Relaxed structures from a DFT study of these cases:
- a 2-atom Mn cluster on monolayer MoS2
- a single Mn adatom on monolayer MoS2
- a 3-atom Mn cluster on monolayer MoS2
- a 4-atom Mn cluster on monolayer MoS2
- a 5-atom Mn cluster on monolayer MoS2
- a 6-atom Mn cluster on monolayer MoS2

They can include metastable forms and reference structures, such as a clean host or a free molecule. Learned potentials proposed many of the starting structures, and made any amorphous part.

A slab (Mn6Mo16S32), relaxed in r2SCAN+rVV10:
54
Lattice="12.6896 0 0 6.3448 10.9895 0 0 0 21.6" pbc="T T F"
S 3.087 3.711 1.902
S 9.601 3.712 1.904
S 12.689 9.06 1.906
S 1.565 0.903 2.025
S 4.747 0.907 1.955
S 7.944 0.908 1.956
S 11.125 0.902 2.025
S 6.345 3.677 1.954
S 12.69 3.656 2.009
S 4.76 6.436 2.022
S 7.931 6.435 2.023
S 11.096 6.416 2.01
S 14.281 6.417 2.008
S 9.497 9.146 2.024
S 15.883 9.147 2.025
S 6.344 9.16 2.07
Mo 4.622 2.825 3.428
Mo 8.066 2.824 3.431
Mo 12.691 10.835 3.431
Mo 6.346 5.507 3.549
Mo 1.614 2.759 3.556
Mo 11.077 2.758 3.556
Mo 3.176 5.466 3.552
Mo 9.512 5.466 3.556
Mo 12.69 5.495 3.555
Mo 4.762 8.245 3.616
Mo 7.927 8.243 3.615
Mo 11.125 8.26 3.558
Mo 14.253 8.26 3.557
Mo 6.345 10.986 3.617
Mo 9.508 10.982 3.551
Mo 15.872 10.984 3.552
S 4.814 0.949 5.012
S 7.876 0.949 5.019
S 6.344 3.598 5.007
S 12.69 3.666 5.101
S 11.105 6.408 5.102
S 14.275 6.408 5.1
S 1.604 0.937 5.189
S 11.086 0.937 5.188
S 3.176 3.664 5.17
S 9.516 3.661 5.172
S 4.749 6.384 5.185
S 7.939 6.386 5.187
S 6.345 9.157 5.178
S 9.542 9.162 5.187
S 12.69 9.159 5.174
S 15.837 9.162 5.19
Mn 3.456 0.169 6.751
Mn 9.233 0.163 6.755
Mn 6.344 5.161 6.753
Mn 6.345 0.142 6.885
Mn 4.886 2.671 6.912
Mn 7.802 2.677 6.898

A slab (Mn6Mo16S32, net moment 4 μB), relaxed in r2SCAN+rVV10:
54
Lattice="12.6896 0 0 6.3448 10.9895 0 0 0 21.6" pbc="T T F"
S 1.58 0.91 1.992
S 4.773 0.908 1.963
S 7.94 0.911 1.985
S 11.1 0.912 2.008
S 3.173 3.672 1.993
S 6.345 3.665 1.979
S 9.508 3.677 1.984
S 12.687 3.666 2.001
S 4.762 6.413 1.99
S 7.93 6.41 2.001
S 11.087 6.412 1.986
S 14.278 6.417 2.007
S 6.344 9.151 1.988
S 9.515 9.156 1.979
S 12.699 9.153 1.986
S 15.861 9.159 2
Mo 3.202 0.004 3.529
Mo 6.346 0 3.541
Mo 1.592 2.743 3.488
Mo 4.769 2.72 3.529
Mo 7.922 2.742 3.534
Mo 11.083 2.761 3.541
Mo 3.189 5.504 3.546
Mo 12.671 5.508 3.541
Mo 11.103 8.253 3.535
Mo 6.348 10.967 3.544
Mo 6.338 5.489 3.552
Mo 9.518 5.493 3.559
Mo 4.758 8.242 3.559
Mo 7.932 8.249 3.551
Mo 14.276 8.255 3.561
Mo 15.851 10.984 3.561
S 4.77 0.909 5.102
S 7.916 0.917 5.104
S 11.101 0.907 5.132
S 6.34 3.648 5.096
S 9.48 3.675 5.134
S 4.763 6.411 5.123
S 7.92 6.417 5.101
S 11.074 6.437 5.134
S 14.281 6.42 5.136
S 6.347 9.153 5.122
S 9.527 9.169 5.096
S 12.681 9.171 5.104
S 15.86 9.161 5.121
S 1.615 0.841 5.214
S 3.253 3.678 5.217
S 12.661 3.678 5.209
Mn 1.589 2.747 6.353
Mn 11.028 2.994 6.886
Mn 12.454 5.438 6.873
Mn 12.706 0.895 7.154
Mn 15.1 5.036 7.162
Mn 13.052 3.458 8.42

A slab (Mn6Mo16S32, net moment 4 μB), relaxed in r2SCAN+rVV10:
54
Lattice="12.6896 0 0 6.3448 10.9895 0 0 0 21.6" pbc="T T F"
S 1.58 0.919 1.981
S 4.753 0.913 2.005
S 7.918 0.897 1.994
S 11.098 0.918 1.978
S 3.166 3.675 1.988
S 6.359 3.653 2.006
S 9.529 3.684 1.991
S 12.698 3.671 1.979
S 4.746 6.411 1.988
S 7.929 6.416 2.005
S 11.106 6.418 1.991
S 14.274 6.413 2
S 15.86 9.147 1.979
S 6.338 9.162 1.98
S 9.514 9.161 1.989
S 12.686 9.154 1.991
Mo 12.681 0.005 3.537
Mo 7.979 2.723 3.481
Mo 14.273 2.745 3.543
Mo 4.734 2.754 3.539
Mo 11.122 2.761 3.538
Mo 6.327 5.51 3.539
Mo 9.539 5.506 3.549
Mo 4.761 8.247 3.542
Mo 7.922 8.263 3.543
Mo 9.495 10.987 3.545
Mo 15.859 10.965 3.538
Mo 3.173 5.495 3.557
Mo 12.687 5.492 3.554
Mo 11.099 8.245 3.559
Mo 14.277 8.247 3.555
Mo 12.689 10.966 3.551
S 1.562 0.916 5.101
S 4.737 0.899 5.132
S 11.105 0.914 5.091
S 6.376 3.642 5.148
S 3.135 3.684 5.143
S 12.697 3.66 5.107
S 4.723 6.432 5.145
S 7.936 6.438 5.13
S 11.111 6.419 5.127
S 14.265 6.417 5.104
S 12.686 9.148 5.129
S 6.335 9.178 5.102
S 9.504 9.164 5.109
S 15.87 9.152 5.107
S 7.956 0.802 5.237
S 9.625 3.698 5.232
Mn 7.954 2.732 6.375
Mn 6.236 5.394 6.747
Mn 4.783 2.905 6.757
Mn 6.391 0.816 7.128
Mn 8.846 5.037 7.126
Mn 6.739 3.437 8.417

A slab (Mn6Mo16S32, net moment 2 μB), relaxed in PBEsol:
54
Lattice="12.5632 0 0 6.2816 10.8801 0 0 0 21.3849" pbc="T T F"
S 1.545 0.923 1.938
S 4.709 6.316 1.938
S 7.85 6.295 1.881
S 11.02 6.361 1.938
S 6.238 9.094 1.881
S 9.469 9.091 1.881
S 4.757 0.935 1.964
S 7.852 0.907 2.018
S 10.978 0.902 1.998
S 3.146 3.614 1.963
S 6.293 3.616 1.998
S 9.424 3.572 1.964
S 12.549 3.629 1.963
S 14.142 6.358 1.963
S 12.567 9.082 1.999
S 15.656 9.092 1.964
Mo 7.852 8.16 3.354
Mo 3.144 0.029 3.46
Mo 4.702 2.731 3.547
Mo 11.007 2.723 3.547
Mo 14.117 2.731 3.513
Mo 3.14 5.42 3.513
Mo 9.445 5.423 3.459
Mo 12.58 5.449 3.513
Mo 6.293 5.458 3.494
Mo 14.129 8.147 3.548
Mo 17.249 8.148 3.459
Mo 10.972 8.162 3.495
Mo 6.291 10.86 3.495
Mo 6.27 0.008 3.568
Mo 7.864 2.727 3.568
Mo 15.703 10.867 3.568
S 7.975 6.436 5.045
S 6.298 8.915 5.044
S 9.284 9.129 5.044
S 1.61 0.911 5.112
S 4.674 0.902 5.094
S 7.852 0.907 5.126
S 3.123 3.63 5.092
S 12.575 3.64 5.092
S 9.436 3.662 5.094
S 10.977 6.31 5.11
S 14.14 6.33 5.092
S 4.687 6.378 5.111
S 15.728 9.038 5.094
S 11.031 0.884 5.151
S 6.282 3.672 5.151
S 12.524 9.045 5.151
Mn 6.404 5.705 6.386
Mn 10.7 8.135 6.391
Mn 6.448 10.64 6.386
Mn 8.62 6.902 7.19
Mn 6.377 8.122 7.189
Mn 8.554 9.455 7.189

A slab (Mn6Mo16S32, net moment 2 μB), relaxed in rev-vdW-DF2:
54
Lattice="12.6803 0 0 6.3402 10.9815 0 0 0 21.5842" pbc="T T F"
S 7.92 6.36 1.911
S 6.303 9.179 1.912
S 9.553 9.169 1.911
S 1.562 0.927 1.969
S 4.792 0.938 1.982
S 7.925 0.915 2.028
S 11.085 0.909 2.017
S 9.511 3.617 1.983
S 3.172 3.65 1.986
S 6.35 3.655 2.017
S 12.671 3.663 1.986
S 4.755 6.38 1.969
S 11.116 6.42 1.968
S 14.274 6.414 1.986
S 12.681 9.163 2.017
S 15.812 9.172 1.983
Mo 7.925 8.236 3.398
Mo 3.176 0.021 3.495
Mo 3.168 5.472 3.55
Mo 6.351 5.505 3.538
Mo 9.525 5.474 3.496
Mo 12.697 5.498 3.548
Mo 11.078 8.239 3.538
Mo 17.414 8.231 3.495
Mo 6.347 10.965 3.538
Mo 6.332 0.009 3.591
Mo 7.937 2.749 3.591
Mo 11.107 2.749 3.575
Mo 4.746 2.754 3.575
Mo 14.25 2.757 3.55
Mo 14.263 8.224 3.575
Mo 15.847 10.97 3.591
S 4.725 0.911 5.132
S 3.157 3.662 5.135
S 9.521 3.688 5.133
S 12.688 3.672 5.135
S 14.269 6.393 5.135
S 8.024 6.488 5.097
S 6.363 9.025 5.097
S 15.869 9.127 5.133
S 9.391 9.195 5.096
S 1.622 0.921 5.156
S 7.925 0.915 5.164
S 11.117 0.904 5.183
S 6.338 3.685 5.183
S 4.731 6.434 5.155
S 11.084 6.37 5.154
S 12.66 9.138 5.183
Mn 6.413 5.746 6.559
Mn 10.836 8.171 6.564
Mn 6.524 10.79 6.559
Mn 8.679 6.922 7.335
Mn 6.409 8.238 7.334
Mn 8.684 9.547 7.336

A slab (Mn6Mo16S32), relaxed in PBEsol:
54
Lattice="12.5632 0 0 6.2816 10.8801 0 0 0 21.3849" pbc="T T F"
S 1.565 0.859 1.936
S 4.729 0.902 1.928
S 7.856 0.906 1.95
S 6.3 3.645 1.947
S 9.407 3.649 1.932
S 12.58 3.619 1.926
S 3.185 3.652 1.944
S 10.972 6.351 1.938
S 9.417 9.039 1.946
S 10.99 0.886 1.966
S 4.694 6.357 1.985
S 7.826 6.362 1.958
S 14.14 6.357 1.98
S 6.262 9.069 1.986
S 12.568 9.064 1.951
S 15.705 9.058 1.969
Mo 1.633 2.686 3.439
Mo 10.968 2.731 3.448
Mo 6.283 0 3.509
Mo 12.555 0.004 3.538
Mo 4.743 2.708 3.499
Mo 7.86 2.719 3.509
Mo 6.274 5.442 3.53
Mo 9.406 5.45 3.503
Mo 15.692 5.436 3.538
Mo 12.537 5.456 3.478
Mo 7.846 8.165 3.531
Mo 11.002 8.159 3.51
Mo 14.123 8.18 3.531
Mo 9.45 10.862 3.488
Mo 15.683 10.873 3.524
Mo 17.258 8.166 3.553
S 12.624 3.58 5.018
S 1.647 0.87 5.105
S 4.724 0.898 5.064
S 7.839 0.913 5.076
S 10.93 0.938 5.147
S 3.225 3.59 5.138
S 6.298 3.617 5.072
S 9.397 3.667 5.135
S 4.701 6.342 5.1
S 7.843 6.351 5.081
S 10.945 6.355 5.125
S 6.279 9.077 5.108
S 9.439 9.066 5.068
S 12.55 9.083 5.082
S 15.685 9.077 5.103
S 14.075 6.378 5.167
Mn 14.127 2.716 6.201
Mn 11.106 2.842 6.203
Mn 12.475 5.243 6.261
Mn 12.564 0.956 6.799
Mn 14.823 4.912 6.842
Mn 12.624 3.48 7.901

A slab (Mn6Mo16S32, net moment 6 μB), relaxed in rev-vdW-DF2:
54
Lattice="12.6803 0 0 6.3402 10.9815 0 0 0 21.5842" pbc="T T F"
S 12.689 3.651 1.935
S 1.598 0.877 1.969
S 4.766 0.904 1.979
S 7.926 0.911 1.988
S 11.088 0.885 1.975
S 3.206 3.67 1.96
S 6.349 3.665 1.979
S 9.483 3.684 1.953
S 4.748 6.411 1.994
S 7.91 6.422 1.987
S 11.071 6.429 1.958
S 14.273 6.427 1.976
S 6.338 9.149 1.994
S 9.515 9.139 1.991
S 12.675 9.157 1.989
S 15.85 9.156 1.985
Mo 0.002 0.003 3.546
Mo 1.643 2.714 3.475
Mo 4.775 2.733 3.542
Mo 11.046 2.732 3.485
Mo 9.507 5.504 3.539
Mo 12.658 5.524 3.479
Mo 15.835 5.486 3.545
Mo 6.341 0.001 3.561
Mo 7.924 2.748 3.553
Mo 6.336 5.489 3.56
Mo 7.925 8.241 3.567
Mo 11.104 8.232 3.563
Mo 17.425 8.243 3.567
Mo 14.263 8.258 3.554
Mo 9.528 10.969 3.554
Mo 15.843 10.972 3.566
S 12.699 3.644 4.954
S 4.766 0.911 5.13
S 7.918 0.919 5.127
S 6.343 3.655 5.123
S 9.481 3.698 5.144
S 4.743 6.403 5.127
S 7.92 6.409 5.125
S 9.522 9.146 5.134
S 6.335 9.158 5.133
S 12.68 9.159 5.136
S 15.841 9.151 5.139
S 1.614 0.877 5.223
S 11.085 0.919 5.171
S 3.221 3.648 5.187
S 11.073 6.391 5.207
S 14.252 6.44 5.205
Mn 14.138 2.84 6.309
Mn 12.688 5.244 6.319
Mn 11.233 2.933 6.501
Mn 12.672 1.053 7.096
Mn 14.987 5.044 7.078
Mn 12.847 3.683 8.196
